Relaxed point defects in Li2MgNb4O8 (P2/m)

Each is one defect in a periodic cell, named by the atoms that it adds and removes. Nearby atoms may have rearranged, and its site needn't be the most stable one. Unless it was free, the lattice is the bulk crystal's, which may come from another functional.

One interstitial O atom (Li12Mg6Nb24O49, charge -3, atomic moments summing to 0.9 μB), loosely relaxed in r2SCAN:
91
Lattice="-10.0375 0 -0.0819 -5.0187 8.7524 -0.0409 -0.0299 0 -10.5217" pbc="T T T"
Li -7.569 1.461 -10.56
Li -10.083 2.894 -10.581
Li -12.562 7.291 -10.594
Li -2.523 1.426 -10.481
Li -5.077 2.956 -10.542
Li -7.541 4.407 -10.514
Li -2.545 4.369 -10.519
Li -5.122 5.844 -10.459
Li -10.052 5.874 -10.527
Li -7.558 7.288 -10.465
Li -10.049 8.705 -10.527
Li -5.104 8.744 -10.469
O -8.38 0.004 -9.399
O -5.958 1.492 -9.36
O -8.412 2.885 -9.412
O -3.386 2.948 -9.369
O -10.965 4.351 -9.415
O -13.392 5.83 -9.437
O -10.924 7.293 -9.366
O -3.397 0.023 -9.276
O -0.899 1.471 -9.293
O -5.923 4.369 -9.339
O -8.41 5.808 -9.313
O -5.905 7.3 -9.234
Nb -9.266 1.426 -8.052
Nb -9.311 4.298 -8.075
Nb -14.173 7.293 -8.08
Nb -6.726 0.01 -7.972
Nb -4.303 1.549 -8.046
Nb -6.798 2.958 -7.966
Nb -4.248 4.419 -8.016
Nb -11.737 5.821 -8.013
Nb -1.765 2.891 -7.924
Nb -9.129 7.29 -7.894
Nb -6.846 5.922 -7.786
Nb -6.837 8.701 -7.809
O -8.402 0.037 -6.706
O -8.531 2.856 -6.717
O -3.508 2.98 -6.686
O -3.371 5.794 -6.672
O -3.663 0.386 -6.625
O -10.857 1.447 -6.576
O -5.929 1.528 -6.603
O -10.938 4.303 -6.629
O -8.678 5.46 -6.643
O -10.839 7.291 -6.565
O -5.837 4.388 -6.531
O -5.427 7.281 -6.481
O -7.591 7.307 -6.434
Mg -10.061 2.914 -5.378
Mg -10.107 5.812 -5.351
Mg -9.966 0.006 -5.348
Mg -5.08 0.016 -5.316
Mg -5.045 2.918 -5.345
Mg -4.936 5.817 -5.306
O -9.227 1.462 -4.061
O -9.254 4.362 -4.058
O -14.223 7.293 -4.065
O -9.265 7.29 -4.057
O -4.232 1.468 -4.026
O -11.602 2.914 -3.986
O -4.207 4.371 -4.019
O -11.621 5.828 -3.976
O -6.598 0.001 -3.936
O -1.545 0 -3.9
O -6.583 2.914 -3.946
O -6.565 5.827 -3.938
Nb -10.848 1.452 -2.652
Nb -8.324 2.916 -2.707
Nb -3.305 2.906 -2.667
Nb -13.348 5.83 -2.722
Nb -8.327 5.829 -2.714
Nb -8.323 8.742 -2.716
Nb -13.345 8.751 -2.724
Nb -5.827 1.454 -2.608
Nb -10.852 4.37 -2.646
Nb -5.829 4.371 -2.612
Nb -10.857 7.287 -2.644
Nb -5.832 7.29 -2.607
O -9.161 1.465 -1.351
O -9.157 4.374 -1.355
O -14.186 7.293 -1.375
O -6.684 0.004 -1.294
O -1.669 0.003 -1.255
O -4.135 1.449 -1.316
O -11.707 2.913 -1.349
O -6.687 2.919 -1.309
O -4.143 4.362 -1.311
O -11.706 5.832 -1.335
O -6.69 5.837 -1.295
O -9.157 7.288 -1.35

Li in place of one Nb atom (Li13Mg6Nb23O48, charge +2), relaxed in r2SCAN:
90
Lattice="-10.0375 0 -0.0819 -5.0187 8.7524 -0.0409 -0.0299 0 -10.5217" pbc="T T T"
Li -7.526 1.4 -10.552
Li -12.544 7.352 -10.592
Li -10.147 8.75 -10.554
O -8.561 0 -9.385
O -13.355 5.914 -9.359
O -5.86 1.59 -9.269
O -8.338 2.833 -9.317
O -3.374 2.956 -9.275
O -10.921 4.36 -9.296
O -5.894 4.39 -9.26
O -8.39 5.793 -9.315
O -10.878 7.166 -9.311
O -5.968 7.281 -9.285
O -8.512 8.749 -9.318
O -0.952 1.462 -9.247
Nb -9.32 1.392 -8.088
Nb -4.264 1.547 -7.994
Nb -9.212 4.305 -8.032
Nb -4.189 4.448 -7.99
Nb -11.687 5.832 -7.972
Nb -9.284 7.204 -8.034
Nb -4.297 7.361 -8.046
Nb -6.83 8.749 -7.969
Nb -6.665 2.925 -7.932
Nb -1.744 2.923 -7.899
Nb -6.759 5.822 -7.938
O -13.468 5.952 -6.784
O -8.568 8.75 -6.778
O -8.689 0.001 -6.736
O -8.451 2.798 -6.746
O -3.46 2.956 -6.681
O -8.477 5.793 -6.724
O -5.784 1.533 -6.553
O -0.88 1.453 -6.587
O -10.84 4.348 -6.646
O -5.813 4.401 -6.601
O -10.803 7.221 -6.596
O -5.894 7.293 -6.629
Li -7.128 0.014 -5.893
Mg -4.823 0 -5.264
Mg -10.028 2.896 -5.341
Mg -5.011 2.936 -5.278
Mg -10.033 5.817 -5.32
Mg -5.006 5.855 -5.3
Mg -5.152 8.751 -5.303
O -9.244 1.445 -4.102
O -9.23 4.365 -4.093
O -4.209 4.387 -4.051
O -9.205 7.284 -4.068
O -4.225 7.308 -4.06
O -6.565 0 -4.031
O -4.185 1.469 -4.027
O -11.602 2.916 -4.007
O -6.582 2.918 -3.968
O -11.602 5.834 -4.008
O -6.583 5.838 -3.966
O -1.601 -0.001 -3.911
Nb -13.337 5.84 -2.771
Nb -8.325 -0.001 -2.735
Nb -10.852 1.459 -2.673
Nb -8.318 2.911 -2.732
Nb -3.296 2.924 -2.679
Nb -10.846 4.375 -2.677
Nb -8.314 5.827 -2.721
Nb -10.845 7.29 -2.681
Nb -8.322 8.751 -2.691
Nb -5.826 1.461 -2.64
Nb -5.827 4.375 -2.637
Nb -5.833 7.292 -2.631
O -9.16 1.457 -1.377
O -11.7 2.922 -1.352
O -9.155 4.363 -1.363
O -11.701 5.838 -1.367
O -14.178 7.294 -1.417
O -9.164 7.279 -1.361
O -6.686 0.001 -1.328
O -1.668 0.001 -1.259
O -4.146 1.47 -1.32
O -6.682 2.916 -1.327
O -4.137 4.387 -1.321
O -6.681 5.83 -1.311
Li -10.005 0.002 -0.183
Li -10.01 2.917 -0.171
Li -12.534 4.402 -0.164
Li -2.526 1.467 -0.076
Li -5.01 2.916 -0.097
Li -7.515 4.353 -0.125
Li -10.03 5.844 -0.139
Li -4.993 5.833 -0.127
Li -7.544 7.286 -0.117

Li in place of one Nb atom (Li13Mg6Nb23O48, charge +4), loosely relaxed in r2SCAN:
90
Lattice="-10.0375 0 -0.0819 -5.0187 8.7524 -0.0409 -0.0299 0 -10.5217" pbc="T T T"
Li -10.035 0.066 -10.529
Li -7.63 1.458 -10.53
Li -10.046 2.863 -10.544
O -13.367 8.676 -9.353
O -3.394 0.008 -9.258
O -3.398 2.897 -9.263
O -8.346 2.993 -9.316
O -10.904 4.28 -9.27
O -5.916 4.402 -9.263
O -3.358 5.801 -9.274
O -8.368 5.86 -9.319
O -10.934 7.261 -9.304
O -6.019 1.453 -9.241
O -5.882 7.387 -9.235
O -0.96 1.458 -9.144
Li -9.256 1.452 -8.068
Nb -14.197 7.26 -8.073
Nb -4.315 1.454 -7.982
Nb -9.178 4.406 -8.034
Nb -4.238 4.369 -7.982
Nb -11.746 5.771 -7.966
Nb -9.254 7.29 -8.022
Nb -11.811 8.666 -7.975
Nb -6.795 3.001 -7.935
Nb -6.724 5.895 -7.927
Nb -1.809 0.058 -7.842
Nb -1.811 2.85 -7.841
O -8.485 2.96 -6.771
O -13.505 8.711 -6.816
O -3.508 0.005 -6.665
O -3.511 2.897 -6.663
O -8.473 5.844 -6.712
O -3.462 5.815 -6.674
O -5.93 1.453 -6.596
O -0.868 1.459 -6.562
O -10.822 4.307 -6.649
O -5.858 4.398 -6.593
O -10.874 7.264 -6.633
O -5.8 7.357 -6.603
Mg -9.988 0.041 -5.383
Mg -9.989 2.871 -5.383
Mg -5.07 2.914 -5.295
Mg -10.042 5.809 -5.334
Mg -5.027 5.857 -5.294
Mg -10.09 8.748 -5.336
O -9.226 1.457 -4.053
O -9.234 4.368 -4.059
O -9.246 7.291 -4.068
O -4.236 1.457 -4.029
O -11.6 2.914 -3.975
O -4.227 4.375 -4.027
O -11.607 5.829 -3.973
O -4.215 7.298 -4.018
O -11.618 8.75 -3.964
O -1.562 0.001 -3.892
O -6.599 2.917 -3.922
O -6.589 5.838 -3.932
Nb -13.339 5.837 -2.767
Nb -8.322 0.002 -2.713
Nb -3.304 0.007 -2.693
Nb -10.853 1.464 -2.666
Nb -8.324 2.924 -2.713
Nb -3.304 2.92 -2.692
Nb -10.85 4.373 -2.667
Nb -8.32 5.843 -2.725
Nb -10.854 7.294 -2.665
Nb -5.837 1.463 -2.618
Nb -5.834 4.384 -2.623
Nb -5.833 7.304 -2.626
O -9.169 1.457 -1.375
O -9.166 4.382 -1.387
O -11.706 5.826 -1.376
O -14.184 7.286 -1.43
O -9.164 7.296 -1.389
O -11.705 8.747 -1.378
O -1.675 0.002 -1.302
O -4.146 1.458 -1.346
O -6.686 2.92 -1.337
O -1.674 2.913 -1.299
O -4.145 4.372 -1.348
O -6.687 5.841 -1.334
Li -5.029 2.918 -0.061
Li -7.531 4.37 -0.078
Li -10.025 5.816 -0.105
Li -5.008 5.859 -0.061
Li -12.549 7.296 -0.119
Li -7.506 7.318 -0.071
Li -10.055 8.751 -0.099
Li -2.503 1.456 -0.021
Li -2.493 4.346 -0.031

Li in place of one Nb atom (Li13Mg6Nb23O48, charge -4), loosely relaxed in r2SCAN:
90
Lattice="-10.0375 0 -0.0819 -5.0187 8.7524 -0.0409 -0.0299 0 -10.5217" pbc="T T T"
Li -12.569 4.393 -10.561
Li -15.079 8.75 -10.558
Li -2.558 1.456 -10.483
Li -10.064 2.899 -10.529
Li -5.062 2.907 -10.476
Li -7.549 4.357 -10.52
Li -10.086 5.848 -10.516
Li -5.044 5.852 -10.488
Li -7.577 7.294 -10.523
Li -7.502 1.362 -10.371
Li -12.521 7.391 -10.414
Li -5.195 0.001 -10.318
O -8.482 -0.001 -9.407
O -5.865 1.55 -9.365
O -8.409 2.931 -9.374
O -10.925 4.355 -9.38
O -8.378 5.818 -9.381
O -10.886 7.209 -9.403
O -3.357 0.001 -9.334
O -0.91 1.463 -9.29
O -3.358 2.931 -9.339
O -5.905 4.398 -9.34
O -3.39 5.82 -9.334
O -5.927 7.287 -9.327
Nb -14.219 7.312 -8.071
Nb -9.204 1.441 -8.03
Nb -4.253 1.434 -7.994
Nb -9.25 4.383 -8.028
Nb -4.226 4.367 -7.988
Nb -11.783 5.878 -7.988
Nb -9.269 7.318 -8.035
Nb -6.762 2.875 -7.948
Nb -1.738 2.924 -7.899
Nb -6.757 5.831 -7.94
Nb -6.753 8.749 -7.942
Li -6.811 0 -7.494
O -8.493 2.927 -6.681
O -8.479 5.821 -6.672
O -13.545 8.751 -6.702
O -3.445 0.001 -6.632
O -10.866 1.463 -6.592
O -3.459 2.925 -6.632
O -10.853 4.364 -6.58
O -3.475 5.822 -6.64
O -10.843 7.264 -6.568
O -5.845 7.285 -6.553
O -5.822 1.49 -6.526
O -5.832 4.386 -6.539
Mg -5.106 0 -5.406
Mg -10.047 2.913 -5.39
Mg -5.04 2.907 -5.357
Mg -10.063 5.845 -5.398
Mg -15.067 8.751 -5.439
Mg -5.027 5.836 -5.349
O -9.241 1.462 -4.071
O -9.242 4.375 -4.077
O -9.247 7.295 -4.066
O -4.229 1.458 -4.026
O -11.607 2.918 -4.005
O -6.588 2.916 -3.951
O -4.223 4.378 -4.034
O -11.609 5.836 -3.992
O -6.587 5.834 -3.964
O -4.222 7.291 -4.031
O -6.592 0.002 -3.94
O -1.567 0 -3.922
Nb -13.348 5.835 -2.759
Nb -13.348 8.75 -2.753
Nb -3.319 0 -2.686
Nb -10.854 1.46 -2.672
Nb -8.329 2.917 -2.718
Nb -3.311 2.917 -2.686
Nb -10.853 4.374 -2.67
Nb -8.329 5.831 -2.728
Nb -10.855 7.293 -2.656
Nb -5.834 1.457 -2.615
Nb -5.835 4.376 -2.629
Nb -5.835 7.289 -2.631
O -9.173 1.464 -1.381
O -11.712 2.918 -1.371
O -9.163 4.376 -1.377
O -11.712 5.825 -1.371
O -14.192 7.288 -1.421
O -9.152 7.286 -1.386
O -6.694 0.001 -1.317
O -1.676 0.001 -1.291
O -4.133 1.465 -1.344
O -6.693 2.931 -1.331
O -4.144 4.376 -1.335
O -6.693 5.838 -1.33

Li in place of one Nb atom (Li13Mg6Nb23O48, charge +1, atomic moments summing to 0.8 μB), loosely relaxed in r2SCAN:
90
Lattice="-10.0375 0 -0.0819 -5.0187 8.7524 -0.0409 -0.0299 0 -10.5217" pbc="T T T"
Li -12.536 7.356 -10.564
Li -7.518 1.394 -10.51
Li -10.151 8.747 -10.527
O -13.363 5.894 -9.359
O -13.518 8.731 -9.377
O -5.843 1.528 -9.254
O -8.367 2.882 -9.33
O -3.366 2.953 -9.275
O -10.927 4.359 -9.306
O -5.9 4.386 -9.272
O -8.385 5.806 -9.314
O -10.887 7.201 -9.288
O -5.961 7.292 -9.276
O -8.48 8.745 -9.311
O -0.926 1.452 -9.237
Nb -9.262 1.426 -8.046
Nb -4.248 1.552 -7.991
Nb -9.223 4.326 -8.024
Nb -4.204 4.441 -7.986
Nb -11.703 5.806 -7.976
Nb -9.26 7.213 -8.031
Nb -4.293 7.363 -8.022
Nb -1.797 0.004 -7.895
Nb -6.716 2.91 -7.928
Nb -1.729 2.908 -7.889
Nb -6.747 5.814 -7.928
Li -6.834 0.021 -7.231
O -13.622 8.729 -6.764
O -8.605 8.746 -6.756
O -8.475 2.869 -6.706
O -3.459 2.958 -6.673
O -8.48 5.806 -6.713
O -3.429 5.926 -6.693
O -10.885 1.454 -6.637
O -5.77 1.515 -6.571
O -10.85 4.359 -6.633
O -5.815 4.396 -6.582
O -10.814 7.231 -6.627
O -5.879 7.293 -6.601
Mg -5.04 -0.001 -5.287
Mg -10.035 2.903 -5.33
Mg -5.027 2.924 -5.278
Mg -10.048 5.832 -5.318
Mg -5.004 5.85 -5.293
Mg -0.038 -0.001 -5.246
O -9.243 1.456 -4.075
O -9.238 4.372 -4.082
O -9.237 7.294 -4.072
O -6.594 -0.001 -3.953
O -4.217 1.459 -4.027
O -11.609 2.917 -3.999
O -6.591 2.918 -3.951
O -4.216 4.382 -4.039
O -11.612 5.833 -3.993
O -6.587 5.836 -3.96
O -4.224 7.297 -4.033
O -1.582 0 -3.914
Nb -13.345 5.836 -2.752
Nb -8.329 0 -2.712
Nb -10.857 1.458 -2.662
Nb -8.325 2.913 -2.712
Nb -3.306 2.918 -2.672
Nb -10.852 4.373 -2.663
Nb -8.326 5.831 -2.716
Nb -10.854 7.291 -2.658
Nb -8.331 8.751 -2.709
Nb -5.836 1.458 -2.616
Nb -5.834 4.376 -2.622
Nb -5.839 7.291 -2.622
O -9.168 1.458 -1.357
O -14.188 7.292 -1.398
O -9.165 7.286 -1.355
O -6.691 0 -1.3
O -1.676 0 -1.258
O -4.145 1.462 -1.313
O -11.708 2.919 -1.342
O -6.689 2.919 -1.306
O -9.164 4.372 -1.35
O -4.146 4.378 -1.307
O -11.707 5.832 -1.347
O -6.691 5.834 -1.303
Li -10.024 0 -0.117
Li -2.524 1.453 -0.053
Li -10.02 2.904 -0.121
Li -5.026 2.908 -0.057
Li -12.54 4.404 -0.13
Li -7.517 4.353 -0.09
Li -10.044 5.844 -0.105
Li -4.997 5.847 -0.076
Li -7.547 7.297 -0.096

Li in place of one Nb atom (Li13Mg6Nb23O48, charge -1, atomic moments summing to 0.8 μB), loosely relaxed in r2SCAN:
90
Lattice="-10.0375 0 -0.0819 -5.0187 8.7524 -0.0409 -0.0299 0 -10.5217" pbc="T T T"
Li -10.052 2.906 -10.591
Li -12.57 4.396 -10.613
Li -7.552 4.357 -10.572
Li -10.09 5.852 -10.573
Li -5.034 5.854 -10.552
Li -7.575 7.304 -10.579
Li -15.071 8.747 -10.626
Li -7.518 1.387 -10.466
Li -2.558 1.451 -10.54
Li -5.066 2.902 -10.537
Li -12.533 7.368 -10.5
Li -10.181 8.751 -10.458
O -13.396 5.851 -9.379
O -8.47 0.004 -9.343
O -5.876 1.53 -9.286
O -8.376 2.901 -9.34
O -3.366 2.926 -9.294
O -10.924 4.361 -9.331
O -5.906 4.386 -9.288
O -8.383 5.822 -9.333
O -10.895 7.233 -9.317
O -5.932 7.291 -9.293
O -8.411 8.751 -9.338
O -0.911 1.46 -9.248
Nb -9.254 1.424 -8.035
Nb -4.243 1.47 -7.982
Nb -9.228 4.361 -8.02
Nb -4.214 4.391 -7.981
Nb -11.737 5.841 -7.97
Nb -9.264 7.278 -8.022
Nb -4.233 7.324 -7.993
Nb -1.755 0.001 -7.888
Nb -6.719 2.91 -7.93
Nb -1.735 2.915 -7.888
Nb -6.755 5.829 -7.929
Li -11.827 8.734 -7.768
O -8.541 0.003 -6.722
O -3.498 0 -6.654
O -8.476 2.888 -6.697
O -3.461 2.929 -6.652
O -8.477 5.821 -6.693
O -3.459 5.861 -6.655
O -10.869 1.459 -6.615
O -5.805 1.518 -6.567
O -10.846 4.358 -6.605
O -5.827 4.389 -6.567
O -10.825 7.24 -6.612
O -5.848 7.289 -6.571
Mg -5.131 0.001 -5.366
Mg -15.058 8.75 -5.395
Mg -10.037 2.911 -5.35
Mg -5.03 2.912 -5.305
Mg -10.053 5.84 -5.348
Mg -5.02 5.842 -5.307
O -9.241 1.458 -4.068
O -9.242 4.376 -4.074
O -9.253 7.297 -4.067
O -4.233 1.457 -4.025
O -11.607 2.918 -3.998
O -4.223 4.379 -4.032
O -11.612 5.836 -3.987
O -6.589 5.835 -3.957
O -4.221 7.295 -4.026
O -6.601 0.001 -3.939
O -1.57 0 -3.917
O -6.592 2.918 -3.945
Nb -8.331 0 -2.702
Nb -10.858 1.457 -2.664
Nb -8.328 2.916 -2.708
Nb -3.31 2.915 -2.676
Nb -10.856 4.374 -2.661
Nb -13.346 5.835 -2.749
Nb -8.33 5.834 -2.716
Nb -10.858 7.293 -2.652
Nb -8.337 8.751 -2.721
Nb -5.838 1.458 -2.611
Nb -5.838 4.377 -2.62
Nb -5.84 7.293 -2.623
O -9.175 1.461 -1.359
O -11.712 2.918 -1.352
O -9.166 4.376 -1.356
O -14.193 7.291 -1.401
O -9.162 7.288 -1.364
O -6.693 0.002 -1.294
O -1.68 0.001 -1.273
O -4.142 1.463 -1.324
O -6.692 2.927 -1.308
O -4.147 4.376 -1.315
O -11.71 5.829 -1.349
O -6.693 5.837 -1.31

Li in place of one Nb atom (Li13Mg6Nb23O48, charge -3, atomic moments summing to 0.9 μB), loosely relaxed in r2SCAN:
90
Lattice="-10.0375 0 -0.0819 -5.0187 8.7524 -0.0409 -0.0299 0 -10.5217" pbc="T T T"
Li -10.061 2.901 -10.551
Li -12.568 4.394 -10.581
Li -15.075 8.75 -10.579
Li -2.559 1.453 -10.501
Li -5.066 2.899 -10.492
Li -7.55 4.358 -10.539
Li -10.088 5.853 -10.533
Li -5.042 5.851 -10.509
Li -7.578 7.298 -10.543
Li -7.506 1.365 -10.393
Li -12.524 7.386 -10.436
Li -10.214 8.751 -10.385
O -8.403 2.927 -9.369
O -10.925 4.361 -9.367
O -8.378 5.822 -9.362
O -10.888 7.218 -9.365
O -13.501 8.749 -9.426
O -8.388 8.751 -9.365
O -5.868 1.534 -9.326
O -0.907 1.466 -9.275
O -3.358 2.928 -9.323
O -5.909 4.391 -9.323
O -3.382 5.825 -9.326
O -5.927 7.29 -9.318
Nb -14.228 7.309 -8.071
Nb -9.209 1.445 -8.029
Nb -4.25 1.459 -7.993
Nb -9.244 4.374 -8.026
Nb -4.226 4.376 -7.986
Nb -11.78 5.867 -7.983
Nb -9.264 7.294 -8.033
Nb -1.737 0 -7.899
Nb -6.762 2.881 -7.943
Nb -1.729 2.927 -7.897
Nb -6.748 5.831 -7.938
Li -6.813 0 -7.547
O -8.492 2.922 -6.68
O -8.475 5.825 -6.684
O -13.552 8.75 -6.725
O -8.486 8.751 -6.687
O -10.865 1.465 -6.602
O -5.813 1.492 -6.555
O -3.456 2.926 -6.642
O -10.851 4.366 -6.586
O -3.472 5.83 -6.641
O -10.832 7.258 -6.595
O -5.846 7.287 -6.559
O -5.833 4.384 -6.548
Mg -10.046 2.915 -5.376
Mg -10.057 5.845 -5.384
Mg -15.062 8.751 -5.427
Mg -10.126 8.751 -5.431
Mg -5.037 2.907 -5.344
Mg -5.027 5.838 -5.336
O -9.241 1.461 -4.07
O -9.242 4.377 -4.074
O -9.249 7.297 -4.068
O -4.23 1.456 -4.027
O -11.606 2.918 -4.001
O -6.589 2.915 -3.951
O -4.223 4.377 -4.034
O -11.609 5.838 -3.992
O -6.587 5.834 -3.96
O -4.223 7.293 -4.028
O -6.595 0 -3.939
O -1.568 0.001 -3.923
Nb -13.345 5.834 -2.756
Nb -10.856 1.456 -2.669
Nb -8.326 2.914 -2.715
Nb -3.311 2.917 -2.683
Nb -10.856 4.377 -2.667
Nb -8.329 5.835 -2.724
Nb -10.854 7.291 -2.655
Nb -13.35 8.751 -2.749
Nb -8.333 8.75 -2.724
Nb -5.836 1.458 -2.614
Nb -5.835 4.374 -2.626
Nb -5.839 7.294 -2.629
O -9.174 1.463 -1.375
O -11.712 2.917 -1.367
O -9.164 4.377 -1.373
O -11.71 5.827 -1.363
O -14.193 7.288 -1.416
O -9.155 7.286 -1.379
O -6.693 0.001 -1.307
O -1.677 0.001 -1.283
O -4.135 1.465 -1.338
O -6.691 2.928 -1.322
O -4.145 4.375 -1.331
O -6.693 5.837 -1.326

Li in place of one O atom (Li13Mg6Nb24O47, charge -1, atomic moments summing to 1.8 μB), loosely relaxed in r2SCAN:
90
Lattice="-10.0375 0 -0.0819 -5.0187 8.7524 -0.0409 -0.0299 0 -10.5217" pbc="T T T"
Li -10.064 2.919 -10.556
Li -12.577 4.387 -10.597
Li -7.556 4.377 -10.552
Li -10.077 5.844 -10.577
Li -12.583 7.308 -10.58
Li -7.561 7.31 -10.556
Li -5.067 0.015 -10.513
Li -7.548 1.468 -10.535
Li -2.537 1.466 -10.516
Li -5.06 2.932 -10.525
Li -5.046 5.865 -10.503
Li -5.047 8.749 -10.514
O -8.376 2.95 -9.369
O -10.935 4.386 -9.354
O -13.402 5.828 -9.398
O -8.393 5.844 -9.363
O -10.914 7.276 -9.383
O -8.385 0.004 -9.334
O -3.374 0.011 -9.319
O -5.899 1.507 -9.338
O -0.92 1.47 -9.285
O -3.378 2.94 -9.312
O -5.91 4.387 -9.297
O -5.927 7.307 -9.32
Nb -9.253 1.465 -8.013
Nb -4.217 1.476 -7.991
Nb -9.248 4.395 -8.035
Nb -4.228 4.386 -7.972
Nb -11.783 5.871 -7.991
Nb -9.234 7.304 -8.028
Nb -4.222 7.314 -7.953
Nb -6.716 0.002 -7.944
Nb -1.706 0.01 -7.91
Nb -6.774 2.898 -7.936
Nb -1.747 2.938 -7.897
Nb -6.758 5.841 -7.948
O -3.441 0.011 -6.653
O -8.504 2.937 -6.678
O -8.471 5.843 -6.689
O -10.892 1.502 -6.587
O -3.473 2.933 -6.635
O -10.86 4.408 -6.606
O -5.857 4.371 -6.562
O -3.466 5.867 -6.565
O -5.817 1.457 -6.548
O -10.858 7.299 -6.53
O -5.87 7.277 -6.544
Mg -10.064 2.931 -5.369
Mg -9.967 5.825 -5.363
Li -12.549 7.153 -5.416
Mg -4.959 0.026 -5.323
Mg -0.113 0.029 -5.317
Mg -5.044 2.922 -5.325
Mg -5.126 5.818 -5.322
O -9.256 1.462 -4.08
O -9.246 4.386 -4.072
O -9.237 7.301 -4.065
O -4.197 7.3 -4.08
O -4.225 1.465 -4.03
O -11.618 2.927 -3.999
O -6.6 2.923 -3.957
O -4.241 4.383 -4.028
O -11.634 5.875 -4.043
O -11.629 8.727 -4.037
O -1.585 0.002 -3.91
O -6.608 5.839 -3.945
Nb -8.341 0.012 -2.712
Nb -3.314 0.005 -2.669
Nb -10.865 1.467 -2.666
Nb -8.337 2.924 -2.721
Nb -3.316 2.921 -2.679
Nb -10.869 4.386 -2.678
Nb -13.362 5.832 -2.748
Nb -8.334 5.84 -2.707
Nb -10.863 7.299 -2.661
Nb -5.849 1.46 -2.633
Nb -5.847 4.374 -2.618
Nb -5.84 7.297 -2.626
O -9.174 1.471 -1.37
O -11.717 2.932 -1.366
O -9.181 4.383 -1.373
O -11.718 5.84 -1.365
O -14.191 7.301 -1.405
O -9.171 7.3 -1.365
O -6.701 0.01 -1.32
O -1.674 0.007 -1.279
O -4.156 1.464 -1.332
O -6.701 2.919 -1.323
O -4.154 4.373 -1.323
O -6.695 5.843 -1.314

Mg in place of one Nb atom (Li12Mg7Nb23O48, charge +1), loosely relaxed in r2SCAN:
90
Lattice="-10.0375 0 -0.0819 -5.0187 8.7524 -0.0409 -0.0299 0 -10.5217" pbc="T T T"
Li -10.053 0.031 -10.585
Li -7.592 1.458 -10.567
Li -10.061 2.894 -10.594
O -13.432 8.708 -9.355
O -3.374 0.003 -9.271
O -5.923 1.452 -9.294
O -8.404 2.947 -9.307
O -3.371 2.912 -9.28
O -10.936 4.324 -9.307
O -5.917 4.385 -9.286
O -3.36 5.807 -9.286
O -8.379 5.858 -9.331
O -10.937 7.29 -9.325
O -0.897 1.438 -9.157
O -5.902 7.357 -9.248
Mg -9.206 1.46 -8.077
Nb -14.199 7.257 -8.075
Nb -4.264 1.464 -7.989
Nb -9.189 4.401 -8.034
Nb -4.248 4.367 -7.992
Nb -11.75 5.803 -7.978
Nb -9.268 7.291 -8.032
Nb -6.763 0.008 -7.94
Nb -1.804 0.033 -7.857
Nb -6.778 2.916 -7.935
Nb -1.782 2.904 -7.868
Nb -6.736 5.863 -7.935
O -8.537 2.944 -6.776
O -13.576 8.717 -6.825
O -10.853 1.441 -6.675
O -3.483 2.919 -6.665
O -3.462 5.815 -6.677
O -8.484 5.85 -6.711
O -8.505 8.751 -6.71
O -5.856 1.454 -6.576
O -10.858 4.342 -6.636
O -5.844 4.387 -6.584
O -10.867 7.288 -6.629
O -5.825 7.332 -6.604
Mg -10.025 0.025 -5.363
Mg -10.03 2.885 -5.366
Mg -5.052 2.92 -5.293
Mg -10.054 5.821 -5.335
Mg -5.035 5.846 -5.293
Mg -10.075 8.749 -5.331
O -9.233 1.457 -4.08
O -9.239 4.371 -4.085
O -9.243 7.293 -4.087
O -4.227 1.457 -4.047
O -11.608 2.913 -4.007
O -6.597 2.917 -3.958
O -4.224 4.377 -4.044
O -11.613 5.833 -4.004
O -6.593 5.837 -3.963
O -4.219 7.296 -4.042
O -11.617 8.751 -3.999
O -1.57 0 -3.924
Nb -13.347 5.83 -2.763
Nb -13.347 8.749 -2.759
Nb -3.311 0 -2.684
Nb -10.856 1.456 -2.672
Nb -8.328 2.917 -2.719
Nb -3.309 2.913 -2.685
Nb -10.855 4.37 -2.674
Nb -8.328 5.834 -2.723
Nb -10.856 7.291 -2.669
Nb -5.838 1.456 -2.626
Nb -5.838 4.376 -2.628
Nb -5.836 7.294 -2.631
O -9.168 1.457 -1.361
O -11.71 2.914 -1.354
O -9.168 4.375 -1.364
O -11.709 5.831 -1.353
O -14.187 7.289 -1.403
O -9.166 7.293 -1.361
O -6.692 -0.001 -1.312
O -1.674 0.002 -1.272
O -4.145 1.457 -1.319
O -6.693 2.917 -1.312
O -4.147 4.372 -1.321
O -6.692 5.836 -1.309
Li -5.026 0.003 -0.072
Li -5.026 2.918 -0.072
Li -12.534 4.366 -0.13
Li -7.532 4.358 -0.078
Li -10.035 5.826 -0.113
Li -5.018 5.843 -0.07
Li -12.555 7.314 -0.122
Li -7.511 7.302 -0.085
Li -2.483 1.458 -0.03
